Relaxed crystal structures

Mn3VN4 (Pm-3m), relaxed in r2SCAN:
{"group": "Pm-3m", "cell": {"a": 4.178}, "sites": [["V", "1a", 0, 0, 0], ["Mn", "3c", 0, 0.5, 0.5], ["N", "1b", 0.5, 0.5, 0.5], ["N", "3d", 0.5, 0, 0]]}

Co3VN4 (P-43m), relaxed in r2SCAN:
{"group": "P-43m", "cell": {"a": 4.356}, "sites": [["V", "1a", 0, 0, 0], ["Co", "3c", 0, 0.5, 0.5], ["N", "4e", 0.2434, 0.2434, 0.2434]]}

Mn4VN5 (I4/m), relaxed in r2SCAN:
{"group": "I4/m", "cell": {"a": 6.667, "c": 4.136}, "sites": [["V", "2a", 0, 0, 0], ["Mn", "8h", 0.1935, 0.3915, 0], ["N", "2b", 0, 0, 0.5], ["N", "8h", 0.3004, 0.1046, 0]]}

Mn4VN5 (P63/mmc), relaxed in r2SCAN:
{"group": "P6_3/mmc", "cell": {"a": 2.895, "c": 24.925}, "sites": [["V", "2b", 0, 0, 0.25], ["Mn", "4f", "1/3", "2/3", 0.049], ["Mn", "4e", 0, 0, 0.1467], ["N", "2a", 0, 0, 0], ["N", "4f", "2/3", "1/3", 0.0983], ["N", "4f", "1/3", "2/3", 0.2001]]}

Mn2FeVN4 (P4/mmm), relaxed in r2SCAN:
{"group": "P4/mmm", "cell": {"a": 4.132, "c": 4.244}, "sites": [["V", "1a", 0, 0, 0], ["Fe", "1c", 0.5, 0.5, 0], ["Mn", "2e", 0, 0.5, 0.5], ["N", "1d", 0.5, 0.5, 0.5], ["N", "1b", 0, 0, 0.5], ["N", "2f", 0, 0.5, 0]]}

Mn15FeV4N20 (P4/m), relaxed in r2SCAN:
{"group": "P4/m", "cell": {"a": 9.312, "c": 4.206}, "sites": [["Fe", "1a", 0, 0, 0], ["V", "4j", 0.408, 0.8084, 0], ["Mn", "4j", 0.2962, 0.1029, 0], ["Mn", "1c", 0.5, 0.5, 0], ["Mn", "4k", 0.1994, 0.9017, 0.5], ["Mn", "4k", 0.6034, 0.698, 0.5], ["Mn", "2f", 0, 0.5, 0.5], ["N", "1b", 0, 0, 0.5], ["N", "4k", 0.4021, 0.8012, 0.5], ["N", "4k", 0.2981, 0.1014, 0.5], ["N", "1d", 0.5, 0.5, 0.5], ["N", "4j", 0.204, 0.8993, 0], ["N", "4j", 0.6049, 0.6965, 0], ["N", "2e", 0, 0.5, 0]]}

Mn15FeV4N20 (P4/m), relaxed in r2SCAN:
{"group": "P4/m", "cell": {"a": 9.411, "c": 4.118}, "sites": [["Mn", "1a", 0, 0, 0], ["V", "4j", 0.4031, 0.795, 0], ["Mn", "4j", 0.2994, 0.0988, 0], ["Fe", "1c", 0.5, 0.5, 0], ["Mn", "4k", 0.2015, 0.8999, 0.5], ["Mn", "4k", 0.5999, 0.7003, 0.5], ["Mn", "2f", 0, 0.5, 0.5], ["N", "1b", 0, 0, 0.5], ["N", "4k", 0.4008, 0.7993, 0.5], ["N", "4k", 0.3004, 0.0998, 0.5], ["N", "1d", 0.5, 0.5, 0.5], ["N", "4j", 0.2043, 0.9006, 0], ["N", "4j", 0.6048, 0.7049, 0], ["N", "2e", 0, 0.5, 0]]}

Mn15FeV4N20 (P-4), relaxed in r2SCAN:
{"group": "P-4", "cell": {"a": 10.046, "c": 4.453}, "sites": [["Fe", "1a", 0, 0, 0], ["V", "4h", 0.3982, 0.8004, 0.004], ["Mn", "4h", 0.302, 0.1002, 0.0093], ["Mn", "1c", 0.5, 0.5, 0], ["Mn", "4h", 0.1966, 0.9011, 0.5017], ["Mn", "4h", 0.6011, 0.6981, 0.5011], ["Mn", "2g", 0, 0.5, 0.4921], ["N", "4h", 0.147, 0.0483, 0.2607], ["N", "4h", 0.5383, 0.846, 0.2412], ["N", "4h", 0.94, 0.6532, 0.2362], ["N", "4h", 0.3418, 0.4478, 0.2297], ["N", "4h", 0.7457, 0.243, 0.2399]]}

Mn4VN5 (I4/mmm), relaxed in r2SCAN:
{"group": "I4/mmm", "cell": {"a": 2.95, "c": 21.072}, "sites": [["V", "2a", 0, 0, 0], ["Mn", "4e", 0, 0, 0.1997], ["Mn", "4e", 0, 0, 0.3999], ["N", "2b", 0, 0, 0.5], ["N", "4e", 0, 0, 0.1003], ["N", "4e", 0, 0, 0.2989]]}

Mn4VN5 (I-4), relaxed in r2SCAN:
{"group": "I-4", "cell": {"a": 7.041, "c": 4.537}, "sites": [["V", "2a", 0, 0, 0], ["Mn", "8g", 0.4012, 0.2041, -0.0091], ["N", "2c", 0, 0.5, 0.25], ["N", "8g", 0.1933, 0.092, 0.2299]]}

Mn4VN5 (P4/nmm), relaxed in r2SCAN:
{"group": "P4/nmm", "origin": 2, "cell": {"a": 2.94, "c": 21.098}, "sites": [["V", "2c", 0.25, 0.25, 0.0478], ["Mn", "2c", 0.25, 0.25, 0.25], ["Mn", "2c", 0.25, 0.25, 0.45], ["Mn", "2c", 0.25, 0.25, 0.6498], ["Mn", "2c", 0.25, 0.25, 0.8503], ["N", "2c", 0.25, 0.25, 0.1495], ["N", "2c", 0.25, 0.25, 0.3499], ["N", "2c", 0.25, 0.25, 0.5503], ["N", "2c", 0.25, 0.25, 0.7493], ["N", "2c", 0.25, 0.25, 0.9499]]}
